Relaxed crystal structures

SrCa2(O2)3 (P-62m), relaxed in r2SCAN:
{"group": "P-62m", "cell": {"a": 6.834, "c": 6.674}, "sites": [["Sr", "2c", "1/3", "2/3", 0], ["Ca", "1a", 0, 0, 0], ["Ca", "3g", 0.3299, 0, 0.5], ["O", "6i", 0.3173, 0, 0.1126], ["O", "2e", 0, 0, 0.3883], ["O", "4h", "1/3", "2/3", 0.3887]]}

CaO2 (P63/mmc), relaxed in r2SCAN:
{"group": "P6_3/mmc", "cell": {"a": 3.828, "c": 6.724}, "sites": [["Ca", "2c", "1/3", "2/3", 0.25], ["O", "4f", "1/3", "2/3", 0.6386]]}

Ba2Sr(O2)3 (P-62m), relaxed in r2SCAN:
{"group": "P-62m", "cell": {"a": 7.567, "c": 6.802}, "sites": [["Sr", "2c", "1/3", "2/3", 0], ["Ba", "1a", 0, 0, 0], ["Ba", "3g", 0.3364, 0, 0.5], ["O", "6i", 0.3494, 0, 0.1091], ["O", "2e", 0, 0, 0.391], ["O", "4h", "1/3", "2/3", 0.3903]]}

Cs2Sr(O2)2 (Fddd), relaxed in r2SCAN:
{"group": "Fddd", "origin": 1, "cell": {"a": 8.246, "b": 12.448, "c": 12.46}, "sites": [["Sr", "8a", 0, 0, 0], ["Cs", "16f", 0, 0.3057, 0], ["O", "32h", 0.2018, 0.1201, 0.0932]]}

Rb2Sr(O2)2 (Fddd), relaxed in r2SCAN:
{"group": "Fddd", "origin": 1, "cell": {"a": 7.525, "b": 12.574, "c": 12.671}, "sites": [["Sr", "8a", 0, 0, 0], ["Rb", "16f", 0, 0.2899, 0], ["O", "32h", 0.2116, 0.1199, 0.0959]]}
